Relaxed structures: Pmn21 TaIrTe4(001) on I41/amd Mo2N(100)

2 cells of TaIrTe4(001) on 3 of Mo2N(100), with [100] along [001]; the film is strained by +3.6% and +1.8% in the plane and −2.6% along its normal. The learned potential PET-MAD placed the film on the substrate, for up to three pairs of terminations. DFT then relaxed up to 6 Å on each side of the interface, with the rest of the substrate held and the rest of the film rigid, and the same atoms of each slab alone.

The interface (8 Ir, 72 Mo, 36 N, 8 Ta and 32 Te atoms), relaxed in r2SCAN+rVV10:
156
Lattice="0 7.9133 0 -12.7657 0 0 0 0 38.4" pbc="T T F"
N -10.639 0.152 7.444
N -6.384 0.152 7.444
N -2.128 0.152 7.444
N -8.511 5.768 7.443
N -4.256 5.768 7.443
N -0.001 5.768 7.443
Mo -10.638 5.973 7.734
Mo -6.382 5.973 7.734
Mo -2.127 5.973 7.734
Mo -8.512 7.864 7.737
Mo -4.257 7.864 7.737
Mo -0.002 7.864 7.737
Mo -10.639 2.135 7.842
Mo -6.383 2.135 7.842
Mo -2.128 2.135 7.842
Mo -12.764 3.792 7.842
Mo -8.508 3.792 7.842
Mo -4.253 3.792 7.842
Mo -8.514 6.005 9.695
Mo -4.259 6.005 9.695
Mo -0.004 6.005 9.695
Mo -10.635 7.835 9.692
Mo -6.379 7.835 9.692
Mo -2.124 7.835 9.692
Mo -8.51 1.75 9.834
Mo -4.255 1.75 9.834
Mo 0.001 1.75 9.834
N -10.639 2.045 9.828
N -6.384 2.045 9.828
N -2.129 2.045 9.828
N -8.51 3.882 9.826
N -4.255 3.882 9.826
N 0 3.882 9.826
Mo -10.636 4.178 9.83
Mo -6.38 4.178 9.83
Mo -2.125 4.178 9.83
N -8.517 5.954 11.844
N -4.261 5.954 11.844
N -0.006 5.954 11.844
N -10.64 7.891 11.843
N -6.385 7.891 11.843
N -2.13 7.891 11.843
Mo -12.763 0.13 11.936
Mo -8.508 0.13 11.936
Mo -4.253 0.13 11.936
Mo -10.639 2.078 11.93
Mo -6.384 2.078 11.93
Mo -2.129 2.078 11.93
Mo -8.51 3.855 11.931
Mo -4.254 3.855 11.931
Mo 0.001 3.855 11.931
Mo -10.639 5.805 11.936
Mo -6.384 5.805 11.936
Mo -2.128 5.805 11.936
Mo -8.512 1.879 14.021
Mo -4.253 1.852 14.012
Mo 0 1.856 14.016
N -10.64 1.997 14.023
N -6.382 2.007 14.022
N -2.126 1.97 14.027
N -12.762 3.928 14.02
N -4.258 3.921 14.017
N -8.51 3.955 14.038
Mo -10.636 4.068 14.023
Mo -6.386 4.075 14.017
Mo -2.123 4.051 14
Mo -8.514 6.034 14.022
Mo -4.253 6 14
Mo 0 6.006 14.007
Mo -10.633 7.831 14.016
Mo -6.385 7.842 14.018
Mo -2.128 7.799 14.015
Mo -4.25 0.138 16.101
Mo -0.005 0.143 16.114
Mo -10.623 5.807 16.139
Mo -6.398 5.8 16.113
Mo -2.126 5.761 16.114
N -6.382 7.877 16.147
Mo -8.514 0.168 16.163
Mo -2.123 2.042 16.197
Mo -10.632 2.084 16.189
Mo -6.385 2.05 16.191
Mo -12.76 3.867 16.19
Mo -8.529 3.888 16.216
Mo -4.26 3.855 16.175
N -8.513 5.984 16.195
N -4.257 5.953 16.177
N -0.005 5.96 16.175
N -10.634 7.898 16.172
N -2.127 7.86 16.157
Mo -4.247 1.896 18.134
Mo -0.01 1.886 18.146
Mo -6.39 4.031 18.113
Mo -8.515 2.053 18.205
Mo -2.117 3.798 18.187
Mo -10.627 4.064 18.183
Mo -12.761 6.072 18.201
Mo -4.269 6.088 18.198
N -2.14 1.652 18.254
N -10.63 1.933 18.254
N -6.401 1.902 18.272
N -4.204 4.005 18.261
N -0.045 3.996 18.274
N -8.494 4.205 18.318
Mo -8.495 6.275 18.34
Mo -2.142 7.492 18.307
Mo -6.344 7.746 18.255
Mo -10.682 7.752 18.261
Te -5.592 4.464 20.679
Te -11.602 0.446 20.786
Te -5.305 0.413 20.818
Te -11.41 4.494 20.837
Te -2.067 6.649 21.027
Te -2.045 2.833 21.104
Te -8.51 6.457 21.212
Te -8.518 2.411 21.265
Ta -4.663 2.734 22.492
Ta -4.694 6.218 22.521
Ir -7.308 0.493 22.603
Ir -10.874 2.464 22.57
Ir -7.344 4.454 22.606
Ir -10.869 6.416 22.596
Ta -0.665 0.627 22.677
Ta -0.52 4.581 22.692
Te -3.299 0.552 23.817
Te -9.655 0.49 23.917
Te -9.651 4.443 23.927
Te -3.113 4.519 24.003
Te -6.572 2.486 24.344
Te -6.607 6.415 24.354
Te -12.73 2.586 24.5
Te -12.751 6.596 24.506
Te -9.364 2.514 27.299
Te -2.754 2.518 27.259
Te -9.364 6.471 27.299
Te -2.754 6.475 27.259
Te -6.014 0.541 27.735
Te -6.014 4.498 27.735
Te -12.423 0.533 27.901
Te -12.423 4.49 27.901
Ir -10.009 0.538 29.082
Ta -3.403 0.542 29.089
Ir -10.009 4.494 29.082
Ta -3.403 4.499 29.089
Ta -7.508 2.517 29.189
Ir -0.888 2.511 29.221
Ta -7.508 6.474 29.189
Ir -0.888 6.468 29.221
Te -11.237 2.512 30.44
Te -11.237 6.468 30.44
Te -4.893 2.513 30.56
Te -4.893 6.47 30.56
Te -8.142 0.539 31.028
Te -1.568 0.531 30.999
Te -8.142 4.495 31.028
Te -1.568 4.487 30.999

The strained slab of Pmn21 TaIrTe4(001) alone (8 Ir, 8 Ta and 32 Te atoms), relaxed in r2SCAN+rVV10:
48
Lattice="0 7.9133 0 -12.7657 0 0 0 0 24" pbc="T T F"
Te -5.399 0.374 6.753
Te -5.4 4.331 6.752
Te -11.548 0.374 6.931
Te -11.548 4.33 6.931
Te -2.079 2.352 7.305
Te -2.078 6.309 7.305
Te -8.47 2.352 7.407
Te -8.47 6.309 7.407
Ta -4.726 2.354 8.593
Ta -4.726 6.309 8.593
Ir -7.23 0.374 8.733
Ir -10.851 2.352 8.689
Ir -7.231 4.331 8.733
Ir -10.851 6.309 8.688
Ta -0.622 0.374 8.828
Ta -0.622 4.33 8.828
Te -9.609 0.373 10.004
Te -9.609 4.33 10.004
Te -3.264 0.375 10.083
Te -3.264 4.331 10.084
Te -6.553 2.353 10.504
Te -6.553 6.309 10.504
Te -12.703 2.352 10.656
Te -12.703 6.309 10.655
Te -9.436 2.353 13.394
Te -2.826 2.357 13.354
Te -9.436 6.31 13.394
Te -2.826 6.314 13.354
Te -6.086 0.38 13.83
Te -6.086 4.337 13.83
Te -12.495 0.372 13.996
Te -12.495 4.329 13.996
Ir -10.081 0.377 15.177
Ta -3.475 0.381 15.184
Ir -10.081 4.333 15.177
Ta -3.475 4.338 15.184
Ta -7.58 2.356 15.284
Ir -0.96 2.35 15.316
Ta -7.58 6.313 15.284
Ir -0.96 6.307 15.316
Te -11.309 2.351 16.535
Te -11.309 6.308 16.535
Te -4.965 2.353 16.655
Te -4.965 6.309 16.655
Te -8.214 0.378 17.123
Te -1.64 0.37 17.094
Te -8.214 4.335 17.123
Te -1.64 4.327 17.094
